Relaxed structures: Rb2TeBr4I2

In Rb2TeBr4I2, a fraction x of the Br atoms was replaced by Cl. Every composition used one cell of 9 atoms with 4 of these sites, and the atoms and the lattice relaxed.

Rb2TeBr4I2 (I4/m), relaxed in PBEsol (GPAW):
{"group": "I4/m", "cell": {"a": 7.667, "c": 11.346}, "sites": [["Br", "8h", 0.1965, 0.2936, 0], ["I", "4e", 0, 0, 0.2583], ["Rb", "4d", 0, 0.5, 0.25], ["Te", "2a", 0, 0, 0]]}

Rb2TeBr4I2 (I4/m), relaxed in LDA (SIESTA):
{"group": "I4/m", "cell": {"a": 7.261, "c": 11.199}, "sites": [["Br", "8h", 0.1848, 0.702, 0.5], ["I", "4e", 0, 0, 0.2617], ["Rb", "4d", 0, 0.5, 0.25], ["Te", "2a", 0, 0, 0]]}

Rb2TeBr3ClI2 (Cm), relaxed in PBEsol (GPAW):
{"group": "Cm", "cell": {"a": 10.696, "b": 11.218, "c": 7.633, "beta": 134.22}, "sites": [["Br", "2a", 0.1976, 0, 0.9038], ["Br", "2a", 0.2064, 0.5, 0.5191], ["Br", "2a", 0.2923, 0, 0.4883], ["Cl", "2a", 0.3194, 0.5, 0.1078], ["I", "4b", 0.4983, 0.2389, 0.9985], ["Rb", "4b", 0.4939, 0.2584, 0.4902], ["Te", "2a", 0.4999, 0.5, 0.0035]]}

Rb2TeBr3ClI2 (Cm), relaxed in HSE06 (VASP):
{"group": "Cm", "cell": {"a": 11.113, "b": 11.462, "c": 7.894, "beta": 134.16}, "sites": [["Br", "2a", 0.1799, 0, 0.8894], ["Br", "2a", 0.2113, 0.5, 0.5406], ["Br", "2a", 0.2876, 0, 0.4677], ["Cl", "2a", 0.3367, 0.5, 0.1198], ["I", "4b", 0.4991, 0.2442, 0.0007], ["Rb", "4b", 0.4929, 0.2574, 0.4886], ["Te", "2a", 0.0004, 0, 0.0039]]}

Rb2TeBr2Cl2I2 (C2/m), relaxed in PBEsol (GPAW):
{"group": "C2/m", "cell": {"a": 10.498, "b": 11.062, "c": 7.578, "beta": 133.11}, "sites": [["Br", "4i", 0.2098, 0.5, 0.5213], ["Cl", "4i", 0.1836, 0, 0.8943], ["I", "4g", 0, 0.2647, 0], ["Rb", "4h", 0, 0.2335, 0.5], ["Te", "2a", 0, 0, 0]]}

Rb2TeBr2Cl2I2 (C2/m), relaxed in LDA (SIESTA):
{"group": "C2/m", "cell": {"a": 9.865, "b": 10.852, "c": 7.238, "beta": 132.9}, "sites": [["Br", "4i", 0.1978, 0, 0.5027], ["Cl", "4i", 0.194, 0.5, 0.8948], ["I", "4g", 0, 0.2693, 0], ["Rb", "4h", 0, 0.2694, 0.5], ["Te", "2a", 0, 0, 0]]}

Rb2TeBrCl3I2 (Cm), relaxed in PBEsol (GPAW):
{"group": "Cm", "cell": {"a": 10.612, "b": 10.908, "c": 7.589, "beta": 133.84}, "sites": [["Br", "2a", 0.2912, 0, 0.4775], ["Cl", "2a", 0.1709, 0, 0.8798], ["Cl", "2a", 0.214, 0.5, 0.5446], ["Cl", "2a", 0.319, 0.5, 0.1075], ["I", "4b", 0.0001, 0.2684, 0.9987], ["Rb", "4b", 0.0043, 0.2418, 0.4988], ["Te", "2a", 0.4962, 0.5, 0.9958]]}

Rb2TeBrCl3I2 (Cm), relaxed in HSE06 (VASP):
{"group": "Cm", "cell": {"a": 11.047, "b": 11.172, "c": 7.855, "beta": 133.78}, "sites": [["Br", "2a", 0.2894, 0, 0.4552], ["Cl", "2a", 0.1488, 0, 0.8605], ["Cl", "2a", 0.2177, 0.5, 0.5688], ["Cl", "2a", 0.34, 0.5, 0.1258], ["I", "4b", 0.4982, 0.2376, 0.9972], ["Rb", "4b", 0.0059, 0.2429, 0.4996], ["Te", "2a", 0.496, 0.5, 0.9961]]}

Rb2TeCl4I2 (I4/m), relaxed in PBEsol (GPAW):
{"group": "I4/m", "cell": {"a": 7.613, "c": 10.721}, "sites": [["Cl", "8h", 0.1695, 0.2879, 0], ["I", "4e", 0, 0, 0.273], ["Rb", "4d", 0, 0.5, 0.25], ["Te", "2a", 0, 0, 0]]}

Rb2TeCl4I2 (I4/m), relaxed in LDA (SIESTA):
{"group": "I4/m", "cell": {"a": 7.247, "c": 10.446}, "sites": [["Cl", "8h", 0.1864, 0.3003, 0], ["I", "4e", 0, 0, 0.2794], ["Rb", "4d", 0, 0.5, 0.25], ["Te", "2a", 0, 0, 0]]}
